Relaxed point defects in BaGa2Sb2 (Pnma)

Each is one defect in a periodic cell, named by the atoms that it adds and removes. Nearby atoms may have rearranged, and its site needn't be the most stable one. Unless it was free, the lattice is the bulk crystal's, which may come from another functional.

Cs in place of one Ba atom (Ba47CsGa96Sb96, charge -1), relaxed in r2SCAN+rVV10:
240
Lattice="0 13.3111 -10.2619 0 -13.3111 -10.2619 -25.5427 0 0" pbc="T T T"
Ga -13.653 -1.109 -19.456
Ga -2.029 -1.091 -18.655
Sb -20.721 1.111 -18.656
Sb -17.109 -1.113 -18.479
Ga -5.518 1.11 -18.429
Cs -24.457 1.095 -18.308
Ba -11.779 -3.327 -17.648
Ba -11.774 1.109 -17.647
Ga -18.261 -3.318 -17.485
Ga -18.239 1.107 -17.492
Sb -4.386 -1.107 -17.43
Sb -4.388 3.329 -17.43
Sb -8.038 -3.332 -17.273
Sb -8.047 1.106 -17.271
Ga -14.771 -1.109 -17.221
Ga -14.77 3.328 -17.22
Ga -0.895 -1.094 -16.431
Ga -0.893 3.312 -16.434
Ba -20.251 -5.533 -15.933
Ba -20.276 -1.101 -15.926
Ba -20.275 3.319 -15.926
Ga -8.126 -5.549 -15.694
Sb -14.779 -3.327 -15.676
Ga -8.126 -1.112 -15.695
Sb -14.78 1.111 -15.673
Ga -8.127 3.326 -15.694
Sb -14.779 5.546 -15.673
Sb -23.761 -5.533 -15.608
Sb -23.794 -1.152 -15.516
Sb -23.791 3.365 -15.518
Sb -1.794 -3.341 -15.162
Sb -1.796 5.557 -15.163
Sb -10.764 -5.548 -15.104
Ga -17.418 -3.32 -15.086
Sb -10.763 -1.113 -15.1
Ga -17.421 1.11 -15.086
Sb -1.806 1.111 -15.146
Sb -10.764 3.326 -15.099
Ga -17.419 5.542 -15.087
Ba -5.293 -3.33 -14.852
Ba -5.298 1.109 -14.852
Ba -5.294 5.546 -14.854
Ga -24.65 -7.754 -14.345
Ga -24.674 -3.358 -14.284
Ga -24.672 1.108 -14.309
Ga -24.676 5.571 -14.286
Ga -10.763 -7.766 -13.558
Ga -10.762 -3.331 -13.556
Ga -10.76 1.107 -13.555
Ga -10.762 5.546 -13.556
Sb -17.512 -5.54 -13.508
Sb -17.519 -1.106 -13.502
Sb -17.519 3.329 -13.504
Sb -17.51 7.762 -13.508
Sb -21.16 -7.755 -13.372
Ga -7.281 -5.548 -13.296
Sb -21.195 -3.33 -13.338
Ga -7.281 -1.109 -13.295
Sb -21.192 1.108 -13.333
Ga -7.279 3.33 -13.295
Sb -21.195 5.544 -13.34
Ga -7.28 7.765 -13.295
Ba -13.766 -5.548 -13.132
Ba -13.769 -1.111 -13.132
Ba -13.768 3.328 -13.132
Ba -13.765 7.765 -13.132
Ba -0.987 -9.989 -12.515
Ba -0.994 -5.569 -12.495
Ba -0.988 -1.115 -12.509
Ba -0.986 3.334 -12.508
Ba -0.997 7.785 -12.495
Ga -20.05 -9.984 -12.362
Ga -20.043 -5.544 -12.356
Ga -20.052 -1.112 -12.353
Ga -20.052 3.329 -12.354
Ga -20.042 7.756 -12.356
Sb -8.417 -7.765 -12.306
Sb -8.415 -3.329 -12.305
Sb -8.414 1.112 -12.304
Sb -8.416 5.548 -12.303
Sb -8.416 9.983 -12.307
Sb -4.757 -9.988 -12.146
Ga -23.502 -7.754 -12.135
Sb -4.755 -5.553 -12.141
Ga -23.539 -3.352 -12.065
Sb -4.751 -1.113 -12.142
Ga -23.543 1.11 -12.081
Sb -4.75 3.327 -12.141
Ga -23.539 5.568 -12.068
Sb -4.753 7.766 -12.141
Ga -23.5 9.969 -12.136
Ga -11.887 -7.766 -11.326
Ga -11.887 -3.329 -11.325
Ga -11.887 1.109 -11.324
Ga -11.887 5.548 -11.325
Ga -11.887 9.984 -11.327
Ba -18.052 -12.203 -10.808
Ba -18.062 -7.769 -10.8
Ba -18.063 -3.33 -10.796
Ba -18.066 1.109 -10.795
Ba -18.063 5.547 -10.794
Ba -18.064 9.986 -10.8
Ga -4.659 -12.205 -10.563
Sb -23.516 -9.945 -10.61
Ga -4.656 -7.773 -10.564
Ga -4.651 -3.332 -10.566
Ga -4.65 1.107 -10.565
Ga -4.651 5.547 -10.565
Ga -4.657 9.986 -10.563
Sb -23.515 12.159 -10.608
Sb -14.552 -12.201 -10.456
Sb -14.557 -7.77 -10.458
Sb -23.525 -5.573 -10.531
Sb -14.558 -3.33 -10.458
Sb -23.529 -1.115 -10.534
Sb -14.56 1.11 -10.458
Sb -23.528 3.335 -10.533
Sb -14.559 5.545 -10.458
Sb -23.526 7.791 -10.533
Sb -14.557 9.985 -10.458
Sb -10.984 -9.983 -10.064
Sb -10.989 -5.546 -10.061
Sb -10.989 -1.111 -10.06
Sb -10.989 3.329 -10.061
Sb -10.989 7.767 -10.06
Sb -10.983 12.2 -10.064
Sb -2.049 -12.204 -9.964
Ga -20.896 -9.985 -9.965
Sb -2.028 -7.785 -9.959
Ga -20.893 -5.552 -9.955
Sb -2.018 -3.332 -9.969
Ga -20.895 -1.111 -9.954
Sb -2.017 1.109 -9.971
Ga -20.894 3.334 -9.953
Sb -2.018 5.547 -9.969
Ga -20.894 7.773 -9.956
Sb -2.03 9.998 -9.957
Ga -20.896 12.206 -9.965
Ba -7.482 -9.986 -9.725
Ba -7.484 -5.55 -9.723
Ba -7.483 -1.111 -9.724
Ba -7.482 3.327 -9.722
Ba -7.484 7.766 -9.724
Ba -7.483 12.202 -9.726
Ga -13.652 -9.984 -9.193
Ga -13.66 -5.55 -9.195
Ga -13.66 -1.11 -9.195
Ga -13.659 3.328 -9.194
Ga -13.66 7.765 -9.195
Ga -2.029 -10.004 -8.396
Sb -20.787 -7.773 -8.379
Ga -2.017 -5.557 -8.425
Sb -20.794 -3.333 -8.377
Ga -2.015 -1.11 -8.425
Sb -20.794 1.112 -8.377
Ga -2.015 3.328 -8.424
Sb -20.793 5.556 -8.376
Ga -2.017 7.773 -8.425
Sb -20.786 9.995 -8.379
Sb -17.107 -9.987 -8.219
Ga -5.506 -7.764 -8.165
Sb -17.131 -5.554 -8.213
Ga -5.499 -3.328 -8.167
Sb -17.132 -1.115 -8.214
Ga -5.498 1.11 -8.166
Sb -17.131 3.328 -8.214
Ga -5.498 5.549 -8.166
Sb -17.131 7.768 -8.214
Ga -5.507 9.986 -8.165
Ba -24.567 -7.812 -7.997
Ba -24.557 -3.344 -8.005
Ba -24.553 1.107 -8.003
Ba -24.554 5.558 -8.004
Ba -24.569 10.03 -7.997
Ba -11.777 -7.766 -7.385
Ba -11.783 -3.33 -7.387
Ba -11.78 1.109 -7.387
Ba -11.781 5.548 -7.387
Ga -18.26 -7.781 -7.225
Sb -4.367 -5.545 -7.175
Ga -18.267 -3.336 -7.224
Sb -4.364 -1.109 -7.174
Ga -18.265 1.107 -7.226
Sb -4.364 3.33 -7.172
Ga -18.266 5.55 -7.224
Sb -4.367 7.77 -7.174
Sb -8.036 -7.767 -7.012
Ga -14.784 -5.549 -6.962
Sb -8.027 -3.333 -7.011
Ga -14.785 -1.11 -6.963
Sb -8.029 1.106 -7.013
Ga -14.784 3.329 -6.962
Sb -8.028 5.545 -7.013
Ga -14.785 7.766 -6.962
Ga -0.899 -5.559 -6.19
Ga -0.891 -1.112 -6.193
Ga -0.89 3.329 -6.193
Ga -0.896 7.776 -6.191
Ba -20.252 -5.561 -5.673
Ba -20.253 -1.113 -5.673
Ba -20.252 3.33 -5.672
Ga -8.125 -5.551 -5.432
Sb -14.784 -3.329 -5.418
Ga -8.126 -1.113 -5.434
Sb -14.785 1.11 -5.418
Ga -8.127 3.326 -5.434
Sb -14.784 5.548 -5.416
Sb -23.763 -5.563 -5.347
Sb -23.758 -1.116 -5.344
Sb -23.758 3.328 -5.344
Sb -1.785 -3.328 -4.93
Sb -1.785 1.109 -4.927
Sb -1.784 5.545 -4.93
Sb -10.763 -5.548 -4.842
Ga -17.422 -3.329 -4.826
Sb -10.764 -1.113 -4.845
Ga -17.422 1.111 -4.827
Sb -10.765 3.326 -4.843
Ga -17.423 5.551 -4.826
Ba -5.288 -3.331 -4.593
Ba -5.289 1.108 -4.593
Ba -5.289 5.547 -4.594
Ga -24.651 -3.343 -4.081
Ga -24.646 1.106 -4.07
Ga -10.762 -3.329 -3.297
Sb -17.512 -1.109 -3.252
Ga -10.764 1.107 -3.298
Sb -17.513 3.331 -3.253
Sb -21.157 -3.345 -3.111
Sb -21.181 1.107 -3.101
Ga -7.281 -1.111 -3.036
Ga -7.281 3.329 -3.036
Ba -13.769 -1.109 -2.872
Ba -13.768 3.326 -2.872
Ba -0.987 -1.107 -2.253
Ga -20.05 -1.113 -2.101
Sb -8.417 1.11 -2.048
Sb -4.757 -1.11 -1.884
Ga -23.523 1.106 -1.838
Ga -11.884 1.109 -1.064

One interstitial H atom (Ba24Ga48HSb48, charge +1), loosely relaxed in r2SCAN+rVV10:
121
Lattice="0 0 -10.2619 0 -13.3111 0 -25.5427 0 0" pbc="T T T"
Sb -10.986 -9.955 -10.063
Sb -10.983 -5.519 -10.065
Sb -10.985 -1.08 -10.064
Sb -2.016 -12.19 -9.994
Sb -2.008 -7.756 -9.978
Ga -20.882 -5.54 -9.966
Sb -2.012 -3.32 -9.979
Ga -20.866 -9.967 -9.943
Ga -20.872 -1.117 -9.946
Ba -7.49 -9.993 -9.731
Ba -7.488 -5.558 -9.729
Ba -7.49 -1.121 -9.731
Ga -13.656 -9.992 -9.196
Ga -13.651 -5.556 -9.195
Ga -13.654 -1.117 -9.197
Ga -2.037 -9.968 -8.455
Ga -2.043 -1.091 -8.462
Sb -20.795 -12.188 -8.377
Sb -20.788 -7.742 -8.372
Ga -2.024 -5.531 -8.432
Sb -20.788 -3.322 -8.374
Ga -5.496 -12.201 -8.173
Sb -17.122 -9.991 -8.215
Ga -5.492 -7.764 -8.171
Sb -17.111 -5.555 -8.218
Ga -5.493 -3.328 -8.173
Sb -17.12 -1.12 -8.217
Ba -24.567 -12.217 -8.051
Ba -24.556 -7.761 -7.983
Ba -24.569 -3.37 -7.982
Ba -11.779 -12.183 -7.392
Ba -11.776 -7.746 -7.391
Ba -11.773 -3.309 -7.392
Ga -18.251 -12.204 -7.227
Sb -4.361 -9.976 -7.181
Ga -18.247 -7.759 -7.225
Sb -4.36 -5.536 -7.181
Ga -18.247 -3.335 -7.226
Sb -4.362 -1.098 -7.18
Sb -8.025 -12.216 -7.021
Ga -14.775 -10.002 -6.963
Sb -8.021 -7.779 -7.021
Ga -14.769 -5.566 -6.96
Sb -8.02 -3.344 -7.021
Ga -14.774 -1.129 -6.965
Ga -0.904 -9.962 -6.228
Ga -0.899 -5.539 -6.197
Ga -0.91 -1.111 -6.236
Ba -20.216 -9.963 -5.676
Ba -20.231 -5.536 -5.665
Ba -20.217 -1.111 -5.677
Sb -14.779 -12.215 -5.417
Ga -8.13 -9.986 -5.444
Sb -14.773 -7.779 -5.414
Ga -8.123 -5.552 -5.443
Sb -14.773 -3.339 -5.415
Ga -8.129 -1.116 -5.445
Sb -23.734 -9.998 -5.306
Sb -23.754 -5.573 -5.319
Sb -23.731 -1.148 -5.311
Sb -1.826 -12.174 -4.975
Sb -1.789 -7.739 -4.934
Sb -1.788 -3.297 -4.939
Ga -17.407 -12.196 -4.823
Sb -10.76 -9.973 -4.847
Ga -17.403 -7.758 -4.824
Sb -10.756 -5.535 -4.847
Ga -17.403 -3.325 -4.824
Sb -10.758 -1.097 -4.848
Ba -5.329 -12.21 -4.597
Ba -5.303 -7.773 -4.598
Ba -5.305 -3.339 -4.599
Ga -24.748 -12.217 -4.344
Ga -24.69 -7.756 -4.054
Ga -24.688 -3.349 -4.06
Ga -10.755 -12.184 -3.299
Ga -10.759 -7.747 -3.301
Ga -10.757 -3.309 -3.301
Sb -17.515 -9.968 -3.246
Sb -17.501 -5.531 -3.246
Sb -17.518 -1.093 -3.248
Sb -21.195 -12.206 -3.106
Sb -21.167 -7.772 -3.091
Sb -21.165 -3.339 -3.089
Ga -7.283 -9.979 -3.041
Ga -7.283 -5.544 -3.04
Ga -7.284 -1.11 -3.042
Ba -13.754 -10.002 -2.869
Ba -13.754 -5.566 -2.87
Ba -13.752 -1.128 -2.868
H -24.682 -12.213 -2.609
Ba -0.991 -9.955 -2.256
Ba -1 -1.101 -2.252
Ba -1.02 -5.526 -2.248
Ga -20.039 -9.978 -2.095
Sb -8.414 -7.755 -2.05
Ga -20.027 -5.548 -2.1
Ga -20.043 -1.11 -2.098
Sb -8.41 -12.192 -2.047
Sb -8.413 -3.318 -2.048
Sb -4.74 -9.997 -1.893
Ga -23.508 -7.758 -1.858
Sb -4.744 -5.561 -1.889
Ga -23.51 -3.369 -1.861
Sb -4.741 -1.122 -1.894
Ga -23.3 -12.216 -1.573
Ga -11.877 -12.193 -1.067
Ga -11.877 -7.756 -1.067
Ga -11.876 -3.32 -1.067
Ba -18.036 -12.19 -0.535
Ba -18.038 -7.748 -0.533
Ba -18.039 -3.32 -0.536
Ga -4.659 -12.205 -0.318
Ga -4.647 -7.769 -0.313
Sb -23.523 -5.555 -0.29
Ga -4.653 -3.332 -0.316
Sb -14.549 -12.23 -0.2
Sb -23.519 -9.931 -0.244
Sb -14.547 -7.793 -0.197
Sb -14.546 -3.357 -0.196
Sb -23.527 -1.183 -0.245

One interstitial H atom (Ba24Ga48HSb48, charge -1), loosely relaxed in r2SCAN+rVV10:
121
Lattice="0 0 -10.2619 0 -13.3111 0 -25.5427 0 0" pbc="T T T"
Sb -10.969 -9.956 -10.051
Sb -10.985 -5.526 -10.059
Sb -10.986 -1.076 -10.06
Sb -2.027 -12.195 -9.99
Ga -20.642 -9.978 -9.985
Sb -2.027 -7.751 -9.992
Ga -20.886 -5.552 -9.971
Sb -2.018 -3.318 -9.992
Ga -20.887 -1.093 -9.967
H -18.957 -9.999 -9.672
Ba -7.47 -9.997 -9.736
Ba -7.48 -5.56 -9.736
Ba -7.479 -1.12 -9.734
Ga -13.657 -5.561 -9.185
Ga -13.657 -1.111 -9.184
Ga -13.644 -9.991 -9.128
Sb -20.797 -12.19 -8.386
Ga -2.009 -9.966 -8.443
Sb -20.804 -7.746 -8.384
Ga -2.015 -5.529 -8.438
Sb -20.789 -3.316 -8.403
Ga -2.015 -1.095 -8.437
Ga -5.497 -12.204 -8.175
Ga -5.498 -7.764 -8.175
Sb -17.117 -5.551 -8.226
Ga -5.502 -3.329 -8.179
Sb -17.12 -1.12 -8.226
Sb -17.018 -9.99 -8.135
Ba -24.567 -12.209 -8.033
Ba -24.557 -7.798 -8.035
Ba -24.546 -3.348 -8.022
Ba -11.772 -12.185 -7.374
Ba -11.773 -7.744 -7.374
Ba -11.787 -3.31 -7.388
Ga -18.248 -12.203 -7.242
Sb -4.359 -9.975 -7.193
Ga -18.251 -7.763 -7.245
Sb -4.363 -5.536 -7.188
Ga -18.246 -3.33 -7.232
Sb -4.363 -1.104 -7.188
Sb -8.03 -12.219 -7.02
Sb -8.031 -7.781 -7.021
Ga -14.782 -5.557 -6.956
Sb -8.034 -3.345 -7.023
Ga -14.785 -1.136 -6.956
Ga -14.716 -9.999 -6.852
Ga -0.896 -9.974 -6.202
Ga -0.886 -5.545 -6.208
Ga -0.887 -1.097 -6.206
Ba -20.254 -9.974 -5.706
Ba -20.236 -5.526 -5.687
Ba -20.234 -1.115 -5.69
Sb -14.756 -12.25 -5.374
Ga -8.127 -9.99 -5.439
Sb -14.759 -7.739 -5.375
Sb -23.763 -5.582 -5.357
Ga -8.128 -5.553 -5.44
Sb -14.779 -3.341 -5.403
Sb -23.762 -1.131 -5.359
Ga -8.126 -1.117 -5.441
Sb -23.774 -10.011 -5.349
Sb -1.805 -12.174 -4.954
Sb -1.807 -7.738 -4.954
Sb -1.779 -3.301 -4.945
Ga -17.407 -12.195 -4.841
Sb -10.758 -9.972 -4.836
Ga -17.41 -7.764 -4.843
Sb -10.761 -5.535 -4.837
Ga -17.421 -3.325 -4.806
Sb -10.758 -1.103 -4.836
Ba -5.292 -12.212 -4.609
Ba -5.292 -7.779 -4.608
Ba -5.288 -3.342 -4.607
Ga -24.657 -12.212 -4.073
Ga -24.658 -7.771 -4.071
Ga -24.637 -3.336 -4.083
Ga -10.762 -12.184 -3.286
Sb -17.557 -9.97 -3.281
Ga -10.764 -7.749 -3.284
Ga -10.757 -3.312 -3.286
Sb -21.238 -12.238 -3.18
Sb -21.236 -7.743 -3.175
Sb -17.505 -5.548 -3.233
Sb -17.511 -1.084 -3.241
Sb -21.155 -3.336 -3.085
Ga -7.271 -9.984 -3.042
Ga -7.273 -5.547 -3.043
Ga -7.274 -1.108 -3.044
Ba -13.796 -10.004 -2.872
Ba -13.758 -5.562 -2.837
Ba -13.755 -1.138 -2.835
Ba -0.954 -9.965 -2.26
Ba -0.975 -5.534 -2.28
Ba -0.978 -1.086 -2.277
Ga -20.161 -9.984 -2.195
Sb -8.408 -12.192 -2.051
Sb -8.408 -7.757 -2.052
Ga -20.04 -5.575 -2.108
Sb -8.406 -3.318 -2.051
Ga -20.045 -1.076 -2.108
Sb -4.741 -10 -1.895
Sb -4.742 -5.563 -1.895
Ga -23.505 -3.345 -1.852
Sb -4.743 -1.125 -1.897
Ga -23.53 -12.198 -1.832
Ga -23.53 -7.811 -1.831
Ga -11.888 -12.182 -1.056
Ga -11.892 -7.771 -1.055
Ga -11.876 -3.322 -1.051
Ba -18.058 -12.106 -0.503
Ba -18.068 -7.847 -0.512
Ba -18.063 -3.314 -0.549
Ga -4.658 -12.208 -0.316
Sb -23.517 -9.996 -0.289
Ga -4.658 -7.77 -0.315
Sb -23.528 -5.56 -0.304
Ga -4.654 -3.333 -0.317
Sb -23.529 -1.117 -0.301
Sb -14.539 -12.209 -0.172
Sb -14.544 -7.811 -0.171
Sb -14.547 -3.355 -0.183

One interstitial H atom (Ba24Ga48HSb48, atomic moments summing to 0.5 μB), loosely relaxed in r2SCAN+rVV10:
121
Lattice="0 0 -10.2619 0 -13.3111 0 -25.5427 0 0" pbc="T T T"
Sb -10.982 -9.955 -10.062
Sb -10.98 -5.518 -10.064
Sb -10.982 -1.081 -10.064
Sb -2.01 -12.191 -9.988
Sb -2.009 -7.759 -9.977
Ga -20.891 -5.539 -9.966
Sb -2.009 -3.311 -9.976
Ga -20.876 -9.965 -9.943
Ga -20.879 -1.115 -9.945
Ba -7.466 -9.993 -9.734
Ba -7.466 -5.557 -9.732
Ba -7.467 -1.12 -9.733
Ga -13.653 -9.993 -9.198
Ga -13.65 -5.555 -9.197
Ga -13.652 -1.117 -9.198
Sb -20.796 -12.186 -8.372
Ga -1.996 -9.966 -8.425
Sb -20.786 -7.742 -8.369
Ga -1.993 -5.53 -8.416
Sb -20.788 -3.32 -8.372
Ga -1.996 -1.088 -8.423
Ga -5.481 -12.202 -8.173
Sb -17.125 -9.993 -8.218
Ga -5.48 -7.766 -8.172
Sb -17.114 -5.555 -8.219
Ga -5.482 -3.328 -8.174
Sb -17.123 -1.12 -8.22
Ba -24.58 -12.211 -8.028
Ba -24.567 -7.745 -7.966
Ba -24.587 -3.361 -7.96
Ba -11.776 -12.183 -7.392
Ba -11.773 -7.746 -7.391
Ba -11.772 -3.308 -7.392
Ga -18.257 -12.204 -7.227
Sb -4.347 -9.977 -7.18
Ga -18.25 -7.76 -7.224
Sb -4.349 -5.538 -7.183
Ga -18.252 -3.332 -7.227
Sb -4.349 -1.101 -7.18
Sb -8.024 -12.216 -7.025
Ga -14.779 -10.003 -6.966
Sb -8.023 -7.779 -7.026
Ga -14.773 -5.566 -6.962
Sb -8.023 -3.343 -7.024
Ga -14.778 -1.128 -6.967
Ga -0.891 -9.956 -6.172
Ga -0.9 -1.117 -6.165
Ga -0.899 -5.544 -6.15
Ba -20.233 -9.963 -5.666
Ba -20.244 -5.534 -5.659
Ba -20.237 -1.11 -5.669
Sb -14.781 -12.214 -5.416
Ga -8.125 -9.986 -5.446
Sb -14.774 -7.78 -5.414
Ga -8.12 -5.551 -5.446
Sb -14.774 -3.339 -5.416
Ga -8.124 -1.115 -5.446
Sb -23.73 -9.956 -5.288
Sb -23.743 -5.561 -5.316
Sb -23.733 -1.156 -5.285
Sb -1.836 -12.183 -4.987
Sb -1.802 -7.748 -4.937
Sb -1.803 -3.323 -4.941
Ga -17.414 -12.196 -4.824
Sb -10.759 -9.974 -4.847
Ga -17.408 -7.757 -4.823
Sb -10.756 -5.535 -4.848
Ga -17.409 -3.325 -4.824
Sb -10.759 -1.098 -4.848
Ba -5.315 -12.212 -4.608
Ba -5.292 -7.776 -4.607
Ba -5.294 -3.341 -4.609
Ga -24.741 -12.205 -4.395
Ga -24.695 -7.744 -4.105
Ga -24.695 -3.364 -4.11
Ga -10.751 -12.184 -3.299
Ga -10.753 -7.747 -3.301
Ga -10.753 -3.309 -3.301
Sb -17.518 -9.968 -3.243
Sb -17.502 -5.531 -3.241
Sb -17.52 -1.093 -3.246
Sb -21.21 -12.206 -3.106
Sb -21.184 -7.77 -3.091
Sb -21.185 -3.336 -3.093
Ga -7.277 -9.982 -3.043
Ga -7.279 -5.546 -3.042
Ga -7.277 -1.11 -3.043
Ba -13.754 -10.003 -2.869
Ba -13.753 -5.566 -2.871
Ba -13.753 -1.128 -2.869
H -24.674 -12.213 -2.627
Ba -0.976 -9.965 -2.279
Ba -1.01 -5.539 -2.256
Ba -0.981 -1.115 -2.28
Ga -20.055 -9.978 -2.097
Sb -8.41 -7.756 -2.05
Ga -20.044 -5.545 -2.102
Ga -20.057 -1.11 -2.1
Sb -8.408 -12.192 -2.048
Sb -8.409 -3.317 -2.05
Sb -4.738 -10.001 -1.9
Ga -23.546 -7.758 -1.878
Sb -4.747 -5.562 -1.893
Ga -23.548 -3.371 -1.881
Sb -4.737 -1.124 -1.902
Ga -23.329 -12.215 -1.581
Ga -11.876 -12.193 -1.066
Ga -11.876 -7.756 -1.067
Ga -11.876 -3.32 -1.067
Ba -18.056 -12.191 -0.535
Ba -18.057 -7.751 -0.534
Ba -18.057 -3.319 -0.536
Ga -4.647 -12.207 -0.321
Ga -4.641 -7.772 -0.316
Sb -23.525 -5.557 -0.291
Ga -4.642 -3.332 -0.318
Sb -14.552 -12.231 -0.2
Sb -23.523 -9.93 -0.241
Sb -14.55 -7.793 -0.198
Sb -14.55 -3.357 -0.197
Sb -23.527 -1.184 -0.245

One interstitial Zn atom (Ba24Ga48Sb48Zn, charge +2), relaxed in r2SCAN+rVV10:
121
Lattice="0 0 -10.2619 0 -13.3111 0 -25.5427 0 0" pbc="T T T"
Sb -10.956 -9.926 -10.056
Sb -10.979 -5.522 -10.084
Sb -10.956 -1.112 -10.059
Sb -2.016 -12.193 -9.971
Ga -20.9 -9.97 -9.967
Sb -2.014 -7.756 -9.976
Ga -20.913 -5.538 -9.962
Sb -2.015 -3.318 -9.975
Ga -20.904 -1.106 -9.968
Ba -7.445 -9.992 -9.709
Ba -7.459 -5.556 -9.714
Ba -7.447 -1.124 -9.711
Ga -13.58 -9.934 -9.253
Ga -13.586 -1.176 -9.264
Ga -13.622 -5.555 -9.214
Sb -20.819 -12.184 -8.393
Ga -2.015 -9.965 -8.429
Sb -20.806 -7.741 -8.382
Ga -2.015 -5.53 -8.432
Sb -20.804 -3.314 -8.386
Ga -2.016 -1.095 -8.428
Ga -5.477 -12.204 -8.161
Sb -17.214 -9.94 -8.221
Ga -5.478 -7.763 -8.16
Sb -17.131 -5.554 -8.233
Ga -5.477 -3.332 -8.161
Sb -17.217 -1.17 -8.229
Zn -15.632 -12.201 -8.077
Ba -24.58 -12.218 -7.991
Ba -24.573 -7.781 -7.994
Ba -24.571 -3.345 -7.996
Ba -11.7 -12.18 -7.404
Ba -11.723 -7.71 -7.367
Ba -11.723 -3.339 -7.373
Ga -18.351 -12.201 -7.199
Sb -4.354 -9.976 -7.169
Ga -18.317 -7.69 -7.194
Sb -4.351 -5.539 -7.166
Ga -18.318 -3.398 -7.196
Sb -4.353 -1.105 -7.167
Sb -8.02 -12.217 -7.009
Ga -14.756 -9.848 -7.024
Sb -8.018 -7.776 -7.005
Ga -14.781 -5.56 -7.002
Sb -8.017 -3.347 -7.003
Ga -14.767 -1.289 -7.04
Ga -0.899 -9.974 -6.194
Ga -0.909 -5.537 -6.193
Ga -0.9 -1.102 -6.193
Ba -20.293 -9.956 -5.667
Ba -20.295 -1.11 -5.663
Ba -20.329 -5.53 -5.636
Sb -14.786 -12.223 -5.497
Ga -8.112 -9.988 -5.438
Sb -14.79 -7.736 -5.416
Ga -8.11 -5.553 -5.426
Sb -14.793 -3.377 -5.414
Ga -8.11 -1.116 -5.438
Sb -23.769 -10.009 -5.326
Sb -23.784 -5.57 -5.321
Sb -23.77 -1.137 -5.326
Sb -1.783 -12.174 -4.927
Sb -10.763 -9.966 -4.852
Sb -1.788 -7.74 -4.925
Sb -1.787 -3.298 -4.923
Sb -10.762 -1.11 -4.852
Ga -17.44 -12.196 -4.823
Ga -17.429 -7.752 -4.819
Sb -10.752 -5.538 -4.829
Ga -17.429 -3.33 -4.82
Ba -5.272 -12.212 -4.588
Ba -5.279 -7.776 -4.586
Ba -5.28 -3.344 -4.587
Ga -24.661 -12.21 -4.063
Ga -24.667 -7.777 -4.061
Ga -24.666 -3.331 -4.057
Ga -10.706 -12.186 -3.373
Sb -17.511 -9.969 -3.261
Ga -10.726 -7.747 -3.297
Ga -10.724 -3.312 -3.299
Sb -17.511 -1.092 -3.262
Sb -17.523 -5.531 -3.25
Sb -21.198 -12.208 -3.092
Sb -21.204 -7.775 -3.08
Sb -21.201 -3.333 -3.075
Ga -7.285 -9.98 -3.028
Ga -7.274 -5.548 -3.024
Ga -7.282 -1.115 -3.03
Ba -13.75 -9.992 -2.891
Ba -13.737 -5.567 -2.865
Ba -13.751 -1.146 -2.889
Ba -1 -9.967 -2.253
Ba -0.999 -5.529 -2.258
Ba -1 -1.088 -2.254
Ga -20.062 -9.983 -2.108
Ga -20.071 -5.548 -2.097
Ga -20.062 -1.104 -2.108
Sb -8.421 -12.195 -2.037
Sb -8.405 -7.759 -2.031
Sb -8.403 -3.32 -2.033
Sb -4.756 -10.001 -1.879
Sb -4.75 -5.563 -1.878
Sb -4.756 -1.124 -1.882
Ga -23.542 -12.216 -1.829
Ga -23.549 -7.785 -1.825
Ga -23.548 -3.342 -1.822
Ga -11.717 -12.191 -1.075
Ga -11.884 -7.753 -1.08
Ga -11.878 -3.329 -1.082
Ba -18.107 -12.19 -0.553
Ba -18.094 -7.745 -0.559
Ba -18.094 -3.323 -0.563
Ga -4.643 -12.208 -0.305
Sb -23.532 -9.996 -0.276
Ga -4.644 -7.77 -0.304
Sb -23.54 -5.559 -0.28
Ga -4.644 -3.334 -0.306
Sb -23.533 -1.115 -0.278
Sb -14.556 -12.232 -0.221
Sb -14.576 -7.777 -0.206
Sb -14.574 -3.377 -0.216
